Relaxed structures: Fm-3m Au(110) on Pnma Pt2Ge3(100)

9 cells of Au(110) on 5 of Pt2Ge3(100), with [1-11] along [011]; the film is strained by +3.6% and −4.5% in the plane and +1.0% along its normal. The learned potential PET-MAD placed the film on the substrate, for up to three pairs of terminations. DFT then relaxed up to 6 Å on each side of the interface, with the rest of the substrate held and the rest of the film rigid, and the same atoms of each slab alone.

The interface (Au72Ge60Pt40), relaxed in r2SCAN+rVV10:
172
Lattice="3.4341 6.2045 0 -13.7363 6.2045 0 0 0 40.32" pbc="T T F"
Ge -0.853 0.494 6.626
Ge -11.155 6.699 6.626
Ge -7.721 6.699 6.626
Ge -4.287 6.699 6.626
Ge -0.853 6.699 6.626
Ge -6.005 3.519 7.286
Ge -2.571 3.519 7.286
Ge 0.863 3.519 7.286
Ge -9.439 9.724 7.286
Ge -6.005 9.724 7.286
Pt -2.57 1.177 8.38
Pt -12.872 7.381 8.38
Pt -9.438 7.381 8.38
Pt -6.004 7.381 8.38
Pt -2.57 7.381 8.38
Pt -7.721 4.952 8.507
Pt -4.287 4.952 8.507
Pt -0.853 4.952 8.507
Pt 2.581 4.952 8.507
Pt -7.721 11.157 8.507
Ge -4.289 2.698 9.569
Ge -0.855 2.698 9.569
Ge -11.157 8.902 9.569
Ge -7.723 8.902 9.569
Ge -4.289 8.902 9.569
Ge -9.438 5.645 10.268
Ge -6.004 5.645 10.268
Ge -2.57 5.645 10.268
Ge 0.864 5.645 10.268
Ge -9.438 11.85 10.268
Pt -2.576 1.806 11.255
Pt 0.858 1.806 11.255
Pt -9.444 8.011 11.255
Pt -6.01 8.011 11.255
Pt -2.576 8.011 11.255
Ge -6.01 4.088 12.238
Ge -2.576 4.087 12.238
Ge 0.858 4.088 12.238
Ge -9.444 10.292 12.238
Ge -6.01 10.292 12.238
Ge -0.859 0.985 12.842
Ge -11.161 7.19 12.842
Ge -7.727 7.19 12.842
Ge -4.293 7.19 12.842
Ge -0.859 7.19 12.842
Pt -7.727 4.912 13.842
Pt -4.293 4.912 13.842
Pt -0.859 4.912 13.842
Pt 2.576 4.912 13.842
Pt -7.727 11.116 13.842
Ge -4.293 2.555 14.797
Ge -0.858 2.555 14.797
Ge -11.161 8.759 14.797
Ge -7.727 8.759 14.797
Ge -4.293 8.759 14.797
Ge -12.878 5.824 15.476
Ge -9.444 5.824 15.476
Ge -6.01 5.824 15.476
Ge -2.576 5.823 15.476
Ge 0.858 5.824 15.476
Pt -2.576 1.886 16.523
Pt 0.858 1.886 16.523
Pt -9.444 8.091 16.523
Pt -6.01 8.091 16.523
Pt -2.576 8.091 16.523
Pt -7.708 4.322 16.727
Pt -4.257 4.341 16.749
Pt -0.854 4.306 16.734
Pt -11.131 10.554 16.736
Pt -7.716 10.508 16.752
Ge -11.145 6.567 17.743
Ge -0.86 6.573 17.724
Ge -7.762 6.589 17.792
Ge -4.249 6.617 17.822
Ge -0.869 0.43 17.852
Ge -5.985 3.64 18.425
Ge 0.889 3.637 18.427
Ge -2.558 3.683 18.481
Ge -9.443 9.846 18.47
Ge -5.98 9.85 18.451
Pt -2.711 1.342 19.441
Pt -12.749 7.488 19.427
Pt -6.034 7.493 19.394
Pt -9.5 7.479 19.486
Pt -2.407 7.508 19.479
Ge -6.106 5.208 20.342
Ge 0.828 5.24 20.319
Ge -9.394 5.169 20.435
Ge -9.471 11.413 20.444
Ge -2.457 5.207 20.501
Ge -0.847 2.052 20.922
Ge -4.257 8.35 20.905
Ge -11.166 8.509 21.02
Ge -7.733 8.133 21.104
Ge -4.306 2.199 21.228
Pt -4.358 4.631 21.839
Pt -7.717 10.446 21.795
Pt -0.679 4.258 21.929
Pt 2.452 4.593 21.945
Pt -7.69 4.353 21.983
Au -0.3 6.657 23.123
Au -0.766 1.026 23.205
Au -7.274 6.85 23.242
Au -4.636 7.931 23.352
Au -11.74 8.436 23.439
Au -5.48 2.911 23.544
Au -9.778 5.576 23.605
Au -2.573 4.587 23.779
Au -9.408 10.141 23.789
Au -0.286 3.405 24.717
Au 1.947 5.068 24.749
Au -5.067 5.569 24.724
Au -6.895 9.165 24.776
Au -7.616 4.254 24.858
Au -12.219 6.295 24.996
Au -3.025 2.191 25.06
Au -2.433 6.95 25.11
Au -9.474 7.759 25.123
Au -7.226 6.653 26.348
Au -4.704 8.035 26.334
Au -0.775 1.105 26.362
Au -5.391 3.228 26.428
Au -9.927 5.251 26.441
Au -0.119 5.914 26.36
Au -11.856 8.775 26.365
Au -2.741 4.562 26.544
Au -9.19 10.147 26.549
Au -0.404 3.525 27.825
Au -7.668 4.231 27.829
Au 2.195 4.944 27.82
Au -3.08 2.118 27.896
Au -5.035 5.638 27.852
Au -12.258 6.354 27.889
Au -2.354 7.019 27.919
Au -9.571 7.672 27.924
Au -6.881 9.046 27.855
Au -0.807 1.136 29.348
Au -5.386 3.204 29.348
Au -2.715 4.583 29.348
Au -9.964 5.272 29.348
Au -0.044 5.962 29.348
Au -7.293 6.651 29.348
Au -4.622 8.03 29.348
Au -11.872 8.719 29.348
Au -9.201 10.098 29.348
Au -3.095 2.169 30.79
Au -0.424 3.548 30.79
Au -7.673 4.237 30.79
Au 2.247 4.927 30.79
Au -5.003 5.616 30.79
Au -12.252 6.306 30.79
Au -2.332 6.995 30.79
Au -9.581 7.684 30.79
Au -6.91 9.063 30.79
Au -0.806 1.132 32.359
Au -5.385 3.2 32.359
Au -2.714 4.579 32.359
Au -9.964 5.268 32.359
Au -0.043 5.958 32.359
Au -7.293 6.647 32.359
Au -4.622 8.026 32.359
Au -11.872 8.715 32.359
Au -9.201 10.094 32.359
Au -3.096 2.166 33.666
Au -0.425 3.545 33.666
Au -7.675 4.234 33.666
Au 2.246 4.924 33.666
Au -5.004 5.613 33.666
Au -12.254 6.303 33.666
Au -2.333 6.992 33.666
Au -9.583 7.681 33.666
Au -6.912 9.06 33.666

The strained slab of Fm-3m Au(110) alone (Au72), relaxed in r2SCAN+rVV10:
72
Lattice="3.4341 6.2045 0 -13.7363 6.2045 0 0 0 24" pbc="T T F"
Au -0.755 1.15 6.943
Au -2.712 4.569 6.94
Au -7.307 6.637 6.941
Au -4.664 7.995 6.94
Au -11.852 8.713 6.944
Au -5.323 3.14 6.953
Au -9.937 5.26 6.953
Au -0.105 5.99 6.956
Au -9.216 10.086 6.95
Au -7.645 4.2 8.236
Au 2.226 4.945 8.24
Au -3.041 2.159 8.28
Au -0.403 3.563 8.26
Au -5.021 5.58 8.254
Au -12.236 6.289 8.259
Au -2.385 6.977 8.291
Au -9.581 7.674 8.279
Au -6.922 9.057 8.263
Au -0.79 1.13 9.827
Au -5.385 3.188 9.83
Au -2.715 4.569 9.834
Au -9.954 5.256 9.83
Au -0.038 5.959 9.834
Au -7.293 6.633 9.824
Au -4.637 8.019 9.827
Au -11.869 8.717 9.827
Au -9.205 10.095 9.826
Au -3.092 2.161 11.26
Au -0.419 3.542 11.257
Au -7.674 4.227 11.255
Au 2.254 4.922 11.254
Au -5.006 5.606 11.255
Au -12.247 6.298 11.256
Au -2.335 6.985 11.258
Au -9.58 7.677 11.257
Au -6.914 9.052 11.255
Au -0.804 1.126 12.75
Au -5.383 3.195 12.75
Au -2.712 4.573 12.75
Au -9.962 5.263 12.75
Au -0.041 5.952 12.75
Au -7.291 6.641 12.75
Au -4.62 8.02 12.75
Au -11.869 8.71 12.75
Au -9.198 10.088 12.75
Au -3.092 2.159 14.192
Au -0.421 3.538 14.192
Au -7.671 4.228 14.192
Au 2.25 4.917 14.192
Au -5 5.606 14.192
Au -12.25 6.296 14.192
Au -2.329 6.985 14.192
Au -9.579 7.675 14.192
Au -6.908 9.053 14.192
Au -0.804 1.122 15.762
Au -5.383 3.191 15.762
Au -2.712 4.569 15.762
Au -9.961 5.259 15.762
Au -0.041 5.948 15.762
Au -7.29 6.637 15.762
Au -4.619 8.016 15.762
Au -11.869 8.706 15.762
Au -9.198 10.084 15.762
Au -3.093 2.156 17.069
Au -0.422 3.535 17.069
Au -7.672 4.225 17.069
Au 2.248 4.914 17.069
Au -5.001 5.603 17.069
Au -12.251 6.293 17.069
Au -2.33 6.982 17.069
Au -9.58 7.672 17.069
Au -6.909 9.05 17.069

The interface (Au72Ge60Pt40), relaxed in r2SCAN+rVV10:
172
Lattice="3.4341 6.2045 0 -13.7363 6.2045 0 0 0 40.32" pbc="T T F"
Pt -2.574 1.906 6.705
Pt 0.86 1.906 6.705
Pt -9.442 8.11 6.705
Pt -6.008 8.11 6.705
Pt -2.574 8.11 6.705
Ge -6.009 4.194 7.359
Ge -2.574 4.194 7.359
Ge 0.859 4.194 7.359
Ge -9.443 10.399 7.359
Ge -6.009 10.399 7.359
Ge -0.857 0.984 8.061
Ge -11.159 7.189 8.061
Ge -7.725 7.189 8.061
Ge -4.291 7.189 8.061
Ge -0.857 7.189 8.061
Pt -7.726 4.91 9.03
Pt -4.292 4.91 9.03
Pt -0.858 4.91 9.03
Pt 2.576 4.91 9.03
Pt -7.726 11.114 9.03
Ge -4.292 2.553 10.006
Ge -0.858 2.553 10.006
Ge -11.16 8.757 10.006
Ge -7.726 8.757 10.006
Ge -4.292 8.757 10.006
Ge -9.441 5.805 10.698
Ge -6.007 5.805 10.698
Ge -2.573 5.805 10.698
Ge 0.861 5.805 10.698
Ge -9.441 12.009 10.698
Pt -2.576 1.886 11.725
Pt 0.858 1.886 11.725
Pt -9.444 8.091 11.725
Pt -6.01 8.091 11.725
Pt -2.576 8.091 11.725
Pt -7.727 4.319 11.945
Pt -4.293 4.319 11.945
Pt -0.859 4.318 11.945
Pt -11.161 10.523 11.945
Pt -7.727 10.523 11.945
Ge -11.161 6.586 12.992
Ge -7.727 6.586 12.992
Ge -4.293 6.586 12.992
Ge -0.859 6.586 12.992
Ge 2.576 6.586 12.992
Ge -6.01 3.65 13.671
Ge -2.576 3.65 13.671
Ge 0.859 3.65 13.671
Ge -9.444 9.854 13.671
Ge -6.01 9.854 13.671
Pt -2.576 1.293 14.626
Pt -12.878 7.497 14.626
Pt -9.444 7.497 14.626
Pt -6.01 7.497 14.626
Pt -2.576 7.497 14.626
Ge -9.444 5.219 15.626
Ge -6.01 5.219 15.626
Ge -2.576 5.219 15.626
Ge 0.858 5.219 15.626
Ge -9.444 11.424 15.626
Ge -4.293 2.117 16.23
Ge -0.859 2.117 16.23
Ge -11.161 8.322 16.23
Ge -7.727 8.322 16.23
Ge -4.293 8.322 16.23
Pt -7.688 4.377 17.22
Pt -4.314 4.386 17.226
Pt -0.885 4.388 17.219
Pt -11.128 10.596 17.243
Pt -7.791 10.598 17.23
Ge -7.76 6.71 18.119
Ge -0.868 0.524 18.151
Ge -11.116 6.745 18.181
Ge -4.252 6.731 18.172
Ge -0.856 6.726 18.15
Ge -6.025 9.587 18.672
Ge -2.553 3.432 18.827
Ge 0.816 3.496 18.792
Ge -6.024 3.496 18.927
Ge -9.444 9.74 18.981
Pt -12.898 7.463 19.843
Pt -2.595 1.205 19.933
Pt -6.082 7.409 19.86
Pt -2.49 7.393 19.928
Pt -9.351 7.436 19.957
Pt -7.929 4.92 20.117
Pt -4.198 4.969 20.079
Pt 2.405 4.987 20.139
Pt -7.529 11.137 20.109
Pt -0.881 4.956 20.175
Ge -11.201 8.808 21.123
Ge -4.379 8.774 21.087
Ge -0.823 2.632 21.199
Ge -4.217 2.708 21.16
Ge -7.614 8.879 21.228
Ge -9.378 11.908 21.537
Ge -6.045 5.67 21.593
Ge -2.609 5.541 21.954
Ge -9.541 5.656 22.041
Ge 0.646 5.788 21.998
Au -2.569 7.99 22.77
Au -9.482 8.072 22.964
Au -11.078 10.665 23.052
Au -2.793 2.085 23.17
Au -7.56 4.191 23.188
Au 0.011 3.268 23.459
Au -6.667 8.99 23.527
Au -4.766 5.657 23.666
Au -11.943 6.337 23.692
Au -2.341 4.58 24.5
Au 0.231 5.891 24.654
Au -0.646 0.938 24.762
Au -7.097 6.585 24.828
Au -4.972 3.137 24.897
Au -9.609 5.283 24.851
Au -4.291 8.095 24.934
Au -8.94 10.046 24.92
Au -11.478 8.699 24.997
Au -1.968 6.877 26.188
Au -2.724 2.148 26.252
Au -0.12 3.528 26.272
Au -7.257 4.237 26.345
Au -6.58 9.027 26.348
Au 2.533 4.917 26.364
Au -4.59 5.586 26.415
Au -11.926 6.271 26.432
Au -9.222 7.633 26.362
Au -2.327 4.531 27.747
Au 0.269 5.948 27.729
Au -0.49 1.129 27.758
Au -5.003 3.122 27.773
Au -9.584 5.218 27.775
Au -6.918 6.626 27.789
Au -4.224 8.009 27.787
Au -11.548 8.7 27.823
Au -8.854 10.053 27.807
Au -2.738 2.136 29.256
Au -0.067 3.514 29.256
Au -7.316 4.204 29.256
Au 2.604 4.893 29.256
Au -4.646 5.583 29.256
Au -11.895 6.272 29.256
Au -1.975 6.961 29.256
Au -9.224 7.651 29.256
Au -6.553 9.03 29.256
Au -0.447 1.1 30.698
Au -5.026 3.169 30.698
Au -2.355 4.548 30.698
Au -9.604 5.237 30.698
Au 0.316 5.926 30.698
Au -6.934 6.616 30.698
Au -4.263 7.994 30.698
Au -11.512 8.684 30.698
Au -8.841 10.063 30.698
Au -2.737 2.132 32.267
Au -0.067 3.51 32.267
Au -7.316 4.2 32.267
Au 2.604 4.889 32.267
Au -4.645 5.579 32.267
Au -11.895 6.268 32.267
Au -1.974 6.957 32.267
Au -9.224 7.647 32.267
Au -6.553 9.025 32.267
Au -0.448 1.098 33.574
Au -5.027 3.166 33.574
Au -2.356 4.545 33.574
Au -9.606 5.234 33.574
Au 0.315 5.923 33.574
Au -6.935 6.613 33.574
Au -4.264 7.992 33.574
Au -11.514 8.681 33.574
Au -8.843 10.06 33.574
